Relaxed structures from a DFT study of Zn at the coincidence interface of Rh(111) with β-Si3N4(0001)

They can include metastable forms and reference structures, such as a clean host or a free molecule. Learned potentials proposed many of the starting structures, and made any amorphous part.

A periodic cell (N96Rh124Si72Zn), relaxed in r2SCAN with the first 67 atoms held:
293
Lattice="13.4368 0 0 -6.7184 11.6366 0 0 0 22.7301" pbc="T T T"
Rh 10.272 2.327 1.402
Rh 6.217 4.758 1.366
Rh -0.51 6.887 1.366
Rh 3.595 9.337 1.402
Rh -5.709 11.634 1.366
Rh -0.433 11.614 1.402
Rh -0.466 2.345 1.535
Rh 4.921 2.306 1.535
Rh 8.904 4.659 1.485
Rh 2.261 6.991 1.535
Rh -1.768 9.264 1.485
Rh 6.298 9.356 1.485
Rh 11.728 0.051 1.618
Rh 7.529 2.377 1.618
Rh 0.896 9.215 1.618
Rh 3.647 0.031 1.661
Rh 8.957 0.002 1.681
Rh 2.267 2.318 1.717
Rh -1.8 4.586 1.661
Rh 0.871 4.637 1.717
Rh 3.578 4.687 1.717
Rh -3.114 6.835 1.651
Rh 4.869 7.025 1.661
Rh 7.474 7.039 1.651
Rh -4.362 9.404 1.651
N 11.208 1.064 20.898
N 2.041 1.397 20.892
N 6.912 1.42 20.898
N 4.489 4.951 20.892
N 0.186 5.294 20.892
N 8.804 5.269 20.897
N -2.246 8.872 20.897
N 6.876 9.138 20.897
N 2.033 9.158 20.898
Si 5.164 1.6 20.961
Si -1.199 2.488 20.961
Si 9.484 3.67 20.998
Si -1.53 5.523 21.014
Si 5.545 6.323 21.014
Si 2.751 7.554 20.961
Si 5.152 9.348 20.998
Si -1.201 10.26 20.998
Si -4.018 11.432 21.014
N -2.229 3.908 21.07
N 4.496 7.736 21.07
N -2.269 11.634 21.07
N 2.239 3.881 22.198
N 8.957 0.002 22.286
Si 10.708 0.246 22.33
Si 7.87 1.396 22.33
Si 1.521 2.25 22.301
N -0.155 2.424 22.279
N 4.697 2.535 22.279
Si 4.01 4.075 22.301
Si 1.185 5.318 22.301
N 2.175 6.682 22.279
N -4.48 7.76 22.282
Si 1.574 10 22.33
N 9.006 2.753 22.417
Si 8.342 6.039 22.371
N 6.59 6.101 22.415
N -1.86 6.539 22.415
Si -2.683 8.087 22.371
Si 7.775 9.152 22.371
N 4.597 10.22 22.417
N -0.169 10.305 22.417
N -4.733 10.638 22.415
Rh 6.285 1.534 3.692
Rh 11.617 1.552 3.69
Rh 8.926 6.186 3.749
Rh -3.104 8.52 3.747
Rh 2.249 8.559 3.695
Rh 7.608 8.572 3.748
Rh 0.883 1.533 3.763
Rh 3.627 1.555 3.826
Rh 8.954 1.564 3.799
Rh -0.472 3.839 3.828
Rh 4.949 3.879 3.763
Rh 7.603 3.888 3.808
Rh 10.296 3.859 3.804
Rh -1.783 6.194 3.793
Rh 0.88 6.227 3.759
Rh 3.558 6.245 3.823
Rh 6.251 6.203 3.793
Rh -0.454 8.523 3.807
Rh 4.91 8.552 3.793
Rh -4.475 10.88 3.79
Rh -1.771 10.869 3.806
Rh 0.883 10.855 3.797
Rh 3.591 10.86 3.8
Rh 6.279 10.865 3.812
Rh 2.238 3.886 3.881
Rh 8.955 7.76 5.88
Rh 2.223 0.791 5.952
Rh 4.954 0.789 5.99
Rh 7.619 0.788 5.958
Rh 10.305 0.765 5.959
Rh 12.971 0.784 5.98
Rh 0.873 3.104 6.014
Rh 3.591 3.083 6.012
Rh 6.275 3.089 5.985
Rh 8.963 3.114 5.994
Rh 11.639 3.075 5.992
Rh -0.432 5.44 5.954
Rh 2.252 5.449 6.015
Rh 4.922 5.412 5.953
Rh 7.602 5.428 5.965
Rh 10.293 5.434 5.965
Rh -1.785 7.753 5.967
Rh 0.904 7.768 5.978
Rh 3.559 7.774 5.981
Rh 6.271 7.765 5.958
Rh -5.82 10.097 5.967
Rh -3.134 10.082 5.965
Rh -0.461 10.087 5.995
Rh 2.221 10.08 5.959
Rh 4.937 10.08 5.98
Rh 0.869 0.01 8.133
Rh 3.552 0.031 8.096
Rh 6.269 4.63 8.137
Rh -1.754 4.666 8.098
Rh 4.915 6.946 8.094
Rh -3.18 7.007 8.13
Rh -0.428 7.001 8.14
Rh 7.648 7.007 8.126
Rh -4.483 9.267 8.129
Rh 3.559 9.298 8.137
Rh 2.235 11.631 8.144
Rh 6.276 0.043 8.166
Rh 2.226 2.33 8.17
Rh 10.331 2.302 8.163
Rh 7.65 2.371 8.197
Rh 3.591 4.649 8.172
Rh 0.897 4.668 8.164
Rh 8.99 4.67 8.18
Rh -1.825 9.334 8.178
Rh 0.847 9.322 8.212
Rh 6.265 9.271 8.179
Rh 4.94 11.579 8.199
Rh -0.432 2.32 8.268
Rh 4.917 2.346 8.275
Rh 2.232 6.966 8.261
Rh 6.329 6.205 10.18
Rh -1.835 6.263 10.182
Rh -4.517 10.81 10.177
Rh 8.998 1.555 10.337
Rh 10.465 3.843 10.294
Rh 2.229 3.89 10.3
Rh 4.799 8.393 10.277
Zn 2.058 8.611 10.318
Rh 3.56 10.809 10.321
Rh 0.842 10.919 10.349
Rh -1.852 11.027 10.294
Rh 11.639 1.399 10.372
Rh 6.388 1.635 10.373
Rh -0.565 8.566 10.435
Rh 0.929 1.462 10.513
Rh 3.54 1.712 10.52
Rh -0.314 3.799 10.503
Rh 4.98 3.948 10.518
Rh 7.682 3.924 10.468
Rh 3.437 6.129 10.528
Rh 0.78 6.197 10.479
Rh 8.982 6.203 10.456
Rh 7.606 8.498 10.47
Rh -3.185 8.558 10.476
Rh 6.259 10.771 10.455
N 2.082 1.367 12.279
Si 9.312 3.683 12.329
N 4.489 5.001 12.28
N 0.146 5.285 12.284
N 8.625 5.265 12.281
Si -1.574 5.554 12.314
Si 5.596 6.351 12.313
N -2.164 8.715 12.281
N 2.14 9.06 12.344
N 6.97 9.275 12.282
Si 5.257 9.488 12.316
Si -1.129 10.098 12.322
Si -4.023 11.367 12.313
N 11.233 1.214 12.395
N 6.768 1.355 12.393
Si 5.076 1.554 12.373
Si -1.19 2.579 12.373
N 11.079 3.948 12.381
Si 2.833 7.503 12.383
N 4.596 7.832 12.382
N -2.243 11.495 12.384
N 2.239 3.882 13.587
N 2.241 11.624 13.609
Si 10.698 0.239 13.676
Si 7.879 1.374 13.677
Si 1.561 2.28 13.678
Si 3.965 4.092 13.677
Si 1.192 5.274 13.678
Si 8.231 6.163 13.706
N 8.958 7.754 13.656
Si -2.738 7.922 13.708
Si 7.943 9.177 13.709
Si 1.589 9.985 13.662
N -0.165 10.141 13.749
N 4.733 10.29 13.75
N -0.171 2.507 13.772
N 4.633 2.475 13.772
N 8.877 2.821 13.755
N -2.038 6.345 13.782
N 6.513 6.348 13.78
N 2.26 6.66 13.78
N -4.481 10.576 13.781
N 2.011 1.417 15.15
N 11.198 1.041 15.168
N 6.935 1.414 15.169
Si 5.194 1.611 15.186
Si -1.2 2.452 15.186
Si 9.433 3.682 15.175
N 11.19 3.867 15.154
N 4.487 4.91 15.151
N 0.223 5.31 15.152
N 8.723 5.293 15.158
Si -1.53 5.475 15.193
Si 5.508 6.344 15.193
Si 2.728 7.57 15.195
N 4.476 7.768 15.157
N -2.231 8.785 15.158
N 2.024 9.172 15.169
N 6.944 9.188 15.159
Si 5.195 9.381 15.173
Si -1.187 10.203 15.171
Si -3.977 11.451 15.192
N -2.226 11.633 15.151
N 8.959 -0.001 16.59
Si 10.704 0.191 16.598
Si 7.919 1.415 16.599
Si 1.531 2.268 16.594
N -0.22 2.442 16.622
N 4.714 2.466 16.621
N 8.94 2.85 16.625
N 2.24 3.878 16.579
Si 3.989 4.07 16.595
Si 1.199 5.298 16.596
Si 8.248 6.147 16.604
N -2.006 6.34 16.633
N 6.495 6.323 16.632
N 2.227 6.726 16.627
N -4.479 7.757 16.6
Si -2.73 7.947 16.604
Si 7.92 9.177 16.605
Si 1.533 10.028 16.596
N -0.22 10.195 16.623
N 4.718 10.226 16.623
N -4.489 10.608 16.632
N 11.212 1.026 18.045
N 2.001 1.408 18.04
N 6.942 1.438 18.046
N 4.499 4.908 18.04
N 0.218 5.32 18.041
N 8.723 5.29 18.048
N -2.224 8.789 18.047
N 2.001 9.172 18.046
N 6.938 9.196 18.048
Si 5.189 1.608 18.062
Si -1.202 2.46 18.062
Si 9.45 3.687 18.073
N -2.24 3.881 18.086
Si -1.534 5.493 18.086
Si 5.523 6.339 18.085
Si 2.732 7.569 18.065
N 4.481 7.758 18.087
Si 5.187 9.367 18.072
Si -1.2 10.22 18.071
Si -3.99 11.442 18.085
N -2.241 11.635 18.085
N 8.958 0.001 19.509
Si 10.707 0.184 19.48
Si 7.925 1.424 19.481
Si 1.524 2.268 19.476
N -0.226 2.452 19.494
N 4.708 2.459 19.494
N 8.961 2.844 19.524
N 2.239 3.88 19.49
Si 3.992 4.066 19.476
Si 1.201 5.305 19.477
Si 8.258 6.145 19.492
N 6.508 6.318 19.532
N -2.008 6.358 19.532
N 2.235 6.728 19.496
N -4.479 7.759 19.513
Si -2.732 7.96 19.492
Si 7.909 9.171 19.492
Si 1.523 10.032 19.48
N -0.225 10.219 19.523
N 4.699 10.213 19.523
N -4.503 10.6 19.532

A slab (N96Rh124Si72Zn), relaxed in r2SCAN with the first 67 atoms held:
293
Lattice="13.4368 0 0 -6.7184 11.6366 0 0 0 34" pbc="T T F"
N 11.208 1.063 15.329
N 2.041 1.396 15.323
N 6.912 1.42 15.329
N 4.489 4.951 15.323
N 0.187 5.293 15.323
N 8.804 5.268 15.328
N -2.246 8.872 15.328
N 6.876 9.137 15.328
N 2.033 9.157 15.329
Si 5.164 1.599 15.392
Si -1.199 2.487 15.392
Si 9.484 3.669 15.429
Si -1.53 5.523 15.445
Si 5.546 6.323 15.445
Si 2.751 7.554 15.392
Si 5.152 9.348 15.429
Si -1.201 10.26 15.429
Si -4.018 11.432 15.445
N -2.229 3.907 15.501
N 4.496 7.736 15.501
N -2.269 11.634 15.501
N 2.239 3.88 16.629
N 8.957 0.001 16.717
Si 1.521 2.249 16.732
N -0.155 2.424 16.71
N 4.697 2.535 16.71
Si 4.01 4.074 16.732
Si 1.185 5.317 16.732
N 2.175 6.682 16.71
N -4.48 7.759 16.713
Si 10.708 0.245 16.761
Si 7.87 1.396 16.761
N 9.006 2.753 16.848
Si 8.342 6.039 16.802
N 6.59 6.101 16.846
N -1.86 6.539 16.846
Si -2.683 8.087 16.802
Si 7.775 9.151 16.802
Si 1.574 9.999 16.761
N 4.597 10.22 16.848
N -0.169 10.304 16.848
N -4.733 10.638 16.846
Rh 6.217 4.757 18.527
Rh -0.51 6.887 18.527
Rh -5.709 11.633 18.527
Rh 10.272 2.327 18.563
Rh 8.904 4.658 18.646
Rh -1.767 9.263 18.646
Rh 3.595 9.336 18.563
Rh 6.298 9.356 18.646
Rh -0.433 11.614 18.563
Rh -0.466 2.344 18.696
Rh 4.921 2.306 18.696
Rh 2.261 6.99 18.696
Rh 3.647 0.03 18.823
Rh 8.957 0.001 18.842
Rh 11.728 0.05 18.779
Rh 7.529 2.376 18.779
Rh -1.799 4.586 18.823
Rh -3.114 6.835 18.813
Rh 4.869 7.025 18.823
Rh 7.474 7.038 18.813
Rh 0.896 9.214 18.779
Rh -4.362 9.404 18.813
Rh 2.267 2.317 18.878
Rh 0.871 4.637 18.878
Rh 3.578 4.686 18.878
N 4.478 -0.001 6.501
N -2.242 3.881 6.5
N 4.48 7.76 6.5
N 11.188 1.039 6.7
N 2.023 1.425 6.702
N 6.942 1.414 6.7
N 4.473 4.921 6.702
N 0.221 5.294 6.702
N 8.74 5.308 6.707
N -2.248 8.797 6.707
N 2.022 9.186 6.7
N 6.943 9.172 6.707
Si 5.361 1.446 6.943
Si 12.006 2.394 6.943
Si 9.504 3.922 6.949
Si 2.786 7.801 6.943
Si 5.361 9.204 6.949
Si -1.43 10.15 6.95
Si 2.787 0.04 6.951
Si -1.36 5.325 6.951
Si 5.29 6.274 6.951
N 8.957 0.001 8.095
Si 10.698 0.184 8.064
Si 7.929 1.417 8.063
Si 1.528 2.28 8.064
N 2.239 3.88 8.096
Si 3.98 4.064 8.064
Si 1.209 5.296 8.064
Si 8.245 6.16 8.07
N -4.48 7.759 8.104
Si -2.739 7.942 8.07
Si 7.929 9.175 8.07
Si 1.527 10.039 8.064
N 4.666 2.42 8.158
N -0.239 2.508 8.158
N 9.008 2.833 8.165
N -2.054 6.299 8.168
N 6.48 6.388 8.168
N 2.29 6.712 8.158
N 4.666 10.178 8.165
N -0.239 10.266 8.165
N -4.428 10.59 8.168
N 4.478 0.001 9.572
N 11.226 0.994 9.582
N 1.965 1.417 9.584
N 6.963 1.469 9.582
Si 5.214 1.614 9.627
Si -1.211 2.437 9.627
Si 9.432 3.71 9.636
N -2.241 3.88 9.571
N 4.508 4.874 9.584
N 0.243 5.349 9.584
N 8.683 5.297 9.589
Si -1.506 5.494 9.639
Si 5.509 6.316 9.639
Si 2.714 7.59 9.627
N 4.479 7.759 9.571
N -2.21 8.752 9.589
N 1.964 9.177 9.582
N 6.962 9.227 9.589
Si 5.214 9.372 9.636
Si -1.211 10.194 9.636
Si -4.005 11.467 9.639
N 8.957 0.001 11.034
Si 10.702 0.186 11.024
Si 7.925 1.42 11.024
Si 1.527 2.274 11.025
N -0.227 2.454 11.05
N 4.707 2.458 11.05
N 2.239 3.88 11.037
Si 3.985 4.066 11.025
Si 1.204 5.3 11.025
Si 8.246 6.154 11.032
N 2.237 6.728 11.05
N -4.48 7.759 11.044
Si -2.734 7.946 11.032
Si 7.923 9.177 11.032
Si 1.526 10.034 11.024
N 8.956 2.849 11.063
N -2.013 6.338 11.067
N 6.493 6.333 11.067
N -0.228 10.213 11.063
N 4.706 10.214 11.063
N -4.483 10.606 11.067
N 4.475 -0.001 12.517
N 11.214 1.024 12.472
N 1.995 1.408 12.472
N 6.943 1.444 12.472
Si 5.189 1.607 12.495
Si -1.205 2.462 12.495
Si 9.451 3.693 12.512
N -2.24 3.884 12.517
N 4.502 4.904 12.472
N 0.22 5.328 12.472
N 8.719 5.291 12.479
Si -1.53 5.494 12.52
Si 5.521 6.337 12.52
Si 2.732 7.572 12.495
N 4.481 7.757 12.517
N -2.223 8.787 12.479
N 1.996 9.172 12.472
N 6.939 9.199 12.479
Si 5.189 9.364 12.512
Si -1.205 10.22 12.512
Si -3.993 11.446 12.52
N 8.957 0.001 13.94
Si 10.706 0.185 13.91
Si 7.924 1.424 13.911
Si 1.523 2.269 13.908
N -0.227 2.453 13.924
N 4.707 2.458 13.924
N 2.239 3.88 13.926
Si 3.992 4.066 13.908
Si 1.202 5.305 13.908
Si 8.258 6.146 13.923
N 2.236 6.729 13.924
N -4.48 7.759 13.947
Si -2.733 7.96 13.924
Si 7.91 9.171 13.924
Si 1.524 10.032 13.911
N 8.962 2.843 13.956
N 6.508 6.32 13.964
N -2.009 6.358 13.964
N -0.225 10.221 13.956
N 4.698 10.213 13.956
N -4.502 10.6 13.964
Rh 6.286 1.526 20.849
Rh 2.25 8.555 20.849
Rh 0.889 1.525 20.923
Rh 11.615 1.54 20.854
Rh 4.947 3.885 20.92
Rh 10.285 3.852 20.95
Rh 0.876 6.218 20.929
Rh 8.92 6.185 20.914
Rh -3.104 8.507 20.911
Rh 4.915 8.553 20.947
Rh 7.616 8.568 20.913
Rh 3.635 1.536 20.983
Rh 8.95 1.554 20.957
Rh -0.48 3.836 20.978
Rh 2.238 3.871 21.032
Rh 7.597 3.889 20.962
Rh -1.787 6.183 20.961
Rh 3.565 6.248 20.978
Rh 6.25 6.204 20.963
Rh -0.456 8.508 20.962
Rh 0.888 10.848 20.963
Rh -4.469 10.871 20.961
Rh -1.766 10.851 20.951
Rh 3.59 10.854 20.958
Rh 6.292 10.861 20.964
Rh -0.442 0.768 23.132
Rh 2.241 0.771 23.148
Rh 4.939 0.774 23.131
Rh 7.614 0.771 23.133
Rh 10.31 0.77 23.114
Rh 6.265 3.101 23.132
Rh 8.945 3.1 23.142
Rh 11.636 3.084 23.143
Rh -0.452 5.417 23.149
Rh 4.919 5.426 23.148
Rh 10.288 5.414 23.13
Rh 0.89 7.742 23.124
Rh 3.57 7.767 23.14
Rh 6.267 7.767 23.128
Rh 8.956 7.751 23.091
Rh -3.121 10.073 23.129
Rh 2.231 10.079 23.133
Rh 4.933 10.084 23.143
Rh 0.885 3.098 23.167
Rh 3.584 3.09 23.167
Rh 2.243 5.431 23.166
Rh 7.594 5.433 23.151
Rh -1.789 7.733 23.151
Rh -5.808 10.089 23.153
Rh -0.45 10.068 23.151
Rh -0.462 2.315 25.313
Rh 2.241 2.317 25.339
Rh 4.932 2.309 25.309
Rh 7.608 2.309 25.332
Rh 10.292 2.31 25.301
Rh -1.798 4.64 25.321
Rh 0.892 4.648 25.338
Rh 3.577 4.647 25.333
Rh 6.266 4.64 25.319
Rh 8.952 4.644 25.314
Rh -3.144 6.971 25.295
Rh -0.441 6.977 25.322
Rh 2.235 6.986 25.309
Rh 4.922 6.982 25.32
Rh 7.612 6.983 25.295
Rh -4.472 9.297 25.295
Rh -1.789 9.3 25.325
Rh 0.898 9.316 25.338
Rh 3.577 9.309 25.308
Rh 6.268 9.304 25.315
Rh -5.83 11.635 25.319
Rh -3.128 11.626 25.321
Rh -0.436 11.62 25.318
Rh 2.229 11.622 25.32
Rh 4.917 11.634 25.319
Rh 0.892 1.549 27.475
Rh 3.589 1.536 27.477
Rh 6.264 1.55 27.471
Rh 11.634 1.543 27.469
Rh 8.958 1.552 27.466
Rh -0.453 3.869 27.48
Rh 2.233 3.872 27.491
Rh 4.922 3.877 27.473
Rh 7.609 3.873 27.477
Rh 10.299 3.878 27.472
Rh -1.796 6.197 27.459
Rh 0.894 6.21 27.471
Rh 3.585 6.201 27.476
Rh 6.273 6.2 27.456
Rh 8.95 6.204 27.456
Rh -3.141 8.526 27.462
Rh -0.466 8.521 27.477
Rh 2.255 8.527 27.471
Rh 4.925 8.53 27.476
Rh 7.615 8.522 27.458
Rh -1.808 10.847 27.475
Rh -4.494 10.855 27.461
Rh 3.591 10.852 27.468
Rh 6.277 10.856 27.475
Zn 0.894 10.854 27.61

A slab (N96Rh124Si72Zn), relaxed in r2SCAN with the first 67 atoms held:
293
Lattice="13.4368 0 0 -6.7184 11.6366 0 0 0 34" pbc="T T F"
N 11.208 1.063 15.329
N 2.041 1.396 15.323
N 6.912 1.42 15.329
N 4.489 4.951 15.323
N 0.187 5.293 15.323
N 8.804 5.268 15.328
N -2.246 8.872 15.328
N 6.876 9.137 15.328
N 2.033 9.157 15.329
Si 5.164 1.599 15.392
Si -1.199 2.487 15.392
Si 9.484 3.669 15.429
Si -1.53 5.523 15.445
Si 5.546 6.323 15.445
Si 2.751 7.554 15.392
Si 5.152 9.348 15.429
Si -1.201 10.26 15.429
Si -4.018 11.432 15.445
N -2.229 3.907 15.501
N 4.496 7.736 15.501
N -2.269 11.634 15.501
N 2.239 3.88 16.629
N 8.957 0.001 16.717
Si 1.521 2.249 16.732
N -0.155 2.424 16.71
N 4.697 2.535 16.71
Si 4.01 4.074 16.732
Si 1.185 5.317 16.732
N 2.175 6.682 16.71
N -4.48 7.759 16.713
Si 10.708 0.245 16.761
Si 7.87 1.396 16.761
N 9.006 2.753 16.848
Si 8.342 6.039 16.802
N 6.59 6.101 16.846
N -1.86 6.539 16.846
Si -2.683 8.087 16.802
Si 7.775 9.151 16.802
Si 1.574 9.999 16.761
N 4.597 10.22 16.848
N -0.169 10.304 16.848
N -4.733 10.638 16.846
Rh 6.217 4.757 18.527
Rh -0.51 6.887 18.527
Rh -5.709 11.633 18.527
Rh 10.272 2.327 18.563
Rh 8.904 4.658 18.646
Rh -1.767 9.263 18.646
Rh 3.595 9.336 18.563
Rh 6.298 9.356 18.646
Rh -0.433 11.614 18.563
Rh -0.466 2.344 18.696
Rh 4.921 2.306 18.696
Rh 2.261 6.99 18.696
Rh 3.647 0.03 18.823
Rh 8.957 0.001 18.842
Rh 11.728 0.05 18.779
Rh 7.529 2.376 18.779
Rh -1.799 4.586 18.823
Rh -3.114 6.835 18.813
Rh 4.869 7.025 18.823
Rh 7.474 7.038 18.813
Rh 0.896 9.214 18.779
Rh -4.362 9.404 18.813
Rh 2.267 2.317 18.878
Rh 0.871 4.637 18.878
Rh 3.578 4.686 18.878
N 4.478 -0.001 6.501
N -2.242 3.881 6.501
N 4.48 7.76 6.501
N 11.188 1.04 6.7
N 2.023 1.425 6.702
N 6.942 1.414 6.7
N 4.473 4.921 6.702
N 0.22 5.294 6.702
N 8.74 5.308 6.707
N -2.248 8.797 6.707
N 2.022 9.186 6.7
N 6.942 9.172 6.707
Si 5.36 1.446 6.943
Si 12.006 2.394 6.943
Si 9.503 3.922 6.95
Si 2.786 7.801 6.943
Si 5.361 9.204 6.95
Si 2.786 0.04 6.951
Si -1.36 5.326 6.951
Si 5.29 6.275 6.951
Si -1.43 10.151 6.95
N 8.957 0.001 8.093
Si 10.697 0.184 8.063
Si 7.928 1.417 8.063
Si 1.528 2.28 8.064
N 2.239 3.88 8.094
Si 3.98 4.064 8.063
Si 1.208 5.296 8.063
Si 8.245 6.16 8.07
N -4.48 7.759 8.101
Si -2.739 7.942 8.07
Si 7.928 9.175 8.07
Si 1.527 10.039 8.063
N 4.666 2.421 8.158
N -0.239 2.507 8.158
N 9.007 2.834 8.166
N -2.053 6.3 8.169
N 6.48 6.387 8.169
N 2.289 6.712 8.158
N 4.667 10.179 8.166
N -0.239 10.265 8.166
N -4.429 10.59 8.169
N 4.478 0.001 9.572
N 11.224 0.995 9.582
N 1.966 1.418 9.584
N 6.963 1.468 9.582
Si 5.214 1.614 9.627
Si -1.211 2.436 9.627
Si 9.432 3.711 9.636
N -2.241 3.88 9.572
N 4.506 4.875 9.584
N 0.243 5.346 9.584
N 8.684 5.298 9.589
Si -1.506 5.494 9.639
Si 5.508 6.316 9.639
Si 2.713 7.59 9.627
N 4.478 7.759 9.572
N -2.212 8.753 9.589
N 1.966 9.178 9.582
N 6.962 9.225 9.59
Si 5.214 9.372 9.636
Si -1.211 10.194 9.636
Si -4.005 11.467 9.639
N 8.957 0.001 11.034
Si 10.702 0.186 11.024
Si 7.925 1.42 11.024
Si 1.527 2.274 11.025
N -0.227 2.452 11.05
N 4.708 2.459 11.05
N 2.239 3.88 11.037
Si 3.985 4.067 11.025
Si 1.204 5.299 11.025
Si 8.246 6.154 11.032
N 2.234 6.73 11.05
N -4.479 7.759 11.044
Si -2.735 7.946 11.032
Si 7.923 9.177 11.032
Si 1.526 10.035 11.024
N 8.954 2.851 11.063
N -2.01 6.34 11.067
N 6.493 6.331 11.067
N -0.228 10.211 11.063
N 4.708 10.216 11.063
N -4.484 10.607 11.067
N 4.475 -0.001 12.518
N 11.212 1.025 12.472
N 1.995 1.409 12.472
N 6.943 1.443 12.472
Si 5.189 1.607 12.495
Si -1.205 2.461 12.494
Si 9.451 3.693 12.512
N -2.24 3.884 12.518
N 4.5 4.905 12.472
N 0.22 5.325 12.472
N 8.721 5.292 12.479
Si -1.53 5.494 12.52
Si 5.521 6.337 12.52
Si 2.732 7.572 12.494
N 4.481 7.757 12.517
N -2.225 8.787 12.479
N 1.998 9.173 12.472
N 6.939 9.197 12.48
Si 5.189 9.364 12.512
Si -1.205 10.22 12.512
Si -3.993 11.446 12.52
N 8.957 0.001 13.941
Si 10.706 0.185 13.911
Si 7.924 1.424 13.91
Si 1.523 2.269 13.908
N -0.227 2.452 13.924
N 4.707 2.458 13.924
N 2.239 3.88 13.927
Si 3.992 4.066 13.908
Si 1.202 5.305 13.908
Si 8.258 6.146 13.923
N 2.235 6.729 13.924
N -4.48 7.759 13.948
Si -2.733 7.96 13.923
Si 7.91 9.171 13.924
Si 1.524 10.032 13.911
N 8.961 2.844 13.956
N 6.509 6.319 13.964
N -2.008 6.358 13.964
N -0.225 10.22 13.956
N 4.698 10.213 13.956
N -4.502 10.6 13.964
Rh 6.29 1.527 20.849
Rh 11.615 1.546 20.846
Rh 2.25 8.556 20.85
Rh 0.88 1.528 20.92
Rh 4.946 3.882 20.923
Rh 0.878 6.217 20.922
Rh 8.921 6.183 20.912
Rh -3.102 8.5 20.909
Rh 4.916 8.554 20.949
Rh 7.618 8.571 20.912
Rh 3.63 1.537 20.981
Rh 8.953 1.556 20.957
Rh -0.481 3.838 20.976
Rh 2.239 3.871 21.034
Rh 7.598 3.891 20.961
Rh 10.285 3.853 20.953
Rh -1.785 6.182 20.96
Rh 3.565 6.25 20.979
Rh 6.249 6.204 20.964
Rh -0.453 8.508 20.966
Rh 0.889 10.848 20.959
Rh -4.466 10.877 20.964
Rh -1.769 10.856 20.954
Rh 3.593 10.857 20.96
Rh 6.291 10.862 20.967
Rh -0.442 0.771 23.135
Rh 2.237 0.776 23.142
Rh 4.948 0.772 23.139
Rh 7.618 0.774 23.131
Rh 10.303 0.768 23.124
Rh 6.267 3.105 23.136
Rh 8.945 3.103 23.142
Rh 11.638 3.082 23.141
Rh -0.449 5.419 23.145
Rh 4.92 5.426 23.149
Rh 7.595 5.435 23.149
Rh 10.289 5.419 23.129
Rh 0.889 7.748 23.134
Rh 3.573 7.766 23.141
Rh 6.269 7.77 23.128
Rh 8.957 7.752 23.094
Rh -3.122 10.069 23.124
Rh 2.232 10.079 23.13
Rh 4.94 10.086 23.146
Rh 0.887 3.099 23.169
Rh 3.585 3.08 23.174
Rh 2.246 5.431 23.166
Rh -1.79 7.734 23.154
Rh -5.798 10.095 23.159
Rh -0.456 10.071 23.151
Rh 0.892 0.001 25.326
Rh 11.629 -0.001 25.323
Rh -0.463 2.319 25.306
Rh 2.239 2.319 25.346
Rh 4.937 2.312 25.32
Rh 7.614 2.317 25.317
Rh 10.294 2.322 25.302
Rh -1.802 4.643 25.319
Rh 3.58 4.649 25.339
Rh 8.957 4.647 25.315
Rh 0.887 4.658 25.337
Rh 6.274 4.654 25.323
Rh -3.145 6.97 25.292
Rh -0.437 6.967 25.323
Rh 2.243 6.987 25.311
Rh 4.923 6.984 25.326
Rh 7.607 6.976 25.297
Rh -4.471 9.3 25.306
Rh -1.788 9.301 25.326
Rh 0.902 9.305 25.328
Rh 3.585 9.308 25.306
Rh 6.273 9.307 25.323
Zn -3.13 11.628 25.305
Rh -0.439 11.629 25.309
Rh 2.253 11.629 25.312
Rh -4.477 10.863 27.444
Rh 0.897 1.547 27.47
Rh 3.587 1.535 27.463
Rh 6.27 1.543 27.467
Rh 8.954 1.547 27.469
Rh 11.641 1.553 27.47
Rh -0.456 3.873 27.478
Rh 2.234 3.878 27.491
Rh 4.93 3.876 27.473
Rh 7.613 3.876 27.476
Rh 10.299 3.878 27.475
Rh -1.792 6.205 27.458
Rh 0.899 6.205 27.48
Rh 3.585 6.205 27.481
Rh 6.269 6.203 27.466
Rh 8.956 6.205 27.458
Rh -3.137 8.533 27.452
Rh -0.449 8.525 27.477
Rh 2.24 8.534 27.473
Rh 4.93 8.533 27.478
Rh 7.618 8.524 27.462
Rh -1.8 10.861 27.453
Rh 0.904 10.861 27.469
Rh 3.582 10.859 27.479
Rh 6.267 10.863 27.475
